Relaxed surfaces of FeSn2 (I4/mcm)

Miller indices refer to the conventional cell with roughly a = 6.5 Å, c = 5.3 Å. A slab's termination, or an adsorbate's site, needn't be the most stable one. Unless it was free, the lattice is the bulk crystal's, which may come from another functional.

A (101) slab with H added as an adsorbate (Fe12HSn24, net moment 0.4 μB), relaxed in r2SCAN with the first 18 atoms held:
37
Lattice="6.5894 0 0 0 8.4631 0 0 0 25.3529" pbc="T T F"
Sn 1.33 3.162 5.923
Sn 4.625 7.393 5.923
Sn 4.485 2.537 6.411
Sn 1.19 6.769 6.411
Fe 6.551 0.88 6.468
Fe 3.256 5.111 6.468
Sn 2.304 0.811 7.832
Sn 5.599 5.043 7.832
Fe 6.584 2.501 8.392
Fe 3.289 6.733 8.392
Sn 2.211 4.152 8.729
Sn 5.505 8.383 8.729
Sn 4.34 2.516 9.991
Sn 1.045 6.747 9.991
Fe 0 4.178 10.414
Fe 3.294 8.409 10.414
Sn 1.075 1.585 10.731
Sn 4.37 5.816 10.731
Sn 2.223 4.178 12.122
Sn 5.52 8.408 12.108
Fe 3.295 1.591 12.435
Fe 0.006 5.818 12.43
Sn 5.549 3.248 12.868
Sn 2.246 7.479 12.867
Sn 1.075 1.599 14.148
Sn 4.394 5.835 14.12
Fe 3.309 3.257 14.465
Fe 6.572 7.475 14.472
Sn 4.279 0.672 14.961
Sn 1.023 4.95 15.023
Fe 6.574 0.645 16.417
Sn 5.431 3.159 16.389
Fe 3.379 4.865 16.396
Sn 2.141 7.491 16.422
Sn 1.949 2.579 16.93
Sn 5.483 6.757 16.974
H 5.547 0.462 17.62

A (101) slab with CO added as an adsorbate (CFe12OSn24, net moment 1.2 μB), relaxed in r2SCAN with the first 18 atoms held:
38
Lattice="6.5894 0 0 0 8.4631 0 0 0 25.3529" pbc="T T F"
Sn 1.33 3.162 5.923
Sn 4.625 7.393 5.923
Sn 4.485 2.537 6.411
Sn 1.19 6.769 6.411
Fe 6.551 0.88 6.468
Fe 3.256 5.111 6.468
Sn 2.304 0.811 7.832
Sn 5.599 5.043 7.832
Fe 6.584 2.501 8.392
Fe 3.289 6.733 8.392
Sn 2.211 4.152 8.729
Sn 5.505 8.383 8.729
Sn 4.34 2.516 9.991
Sn 1.045 6.747 9.991
Fe 0 4.178 10.414
Fe 3.294 8.409 10.414
Sn 1.075 1.585 10.731
Sn 4.37 5.816 10.731
Sn 2.224 4.183 12.127
Sn 5.52 8.405 12.105
Fe 3.306 1.594 12.435
Fe 0.001 5.82 12.443
Sn 5.544 3.254 12.861
Sn 2.261 7.473 12.875
Sn 1.076 1.605 14.079
Sn 4.38 5.824 14.176
Fe 0.008 7.502 14.445
Fe 3.302 3.227 14.477
Sn 4.325 0.713 14.983
Sn 1.02 4.948 15.003
Sn 2.163 7.441 16.329
Fe 0.076 0.633 16.373
Sn 5.415 3.288 16.375
Fe 3.312 4.908 16.483
Sn 2.031 2.551 16.846
Sn 5.261 6.839 16.942
C 2.984 4.992 18.221
O 2.797 5.067 19.36
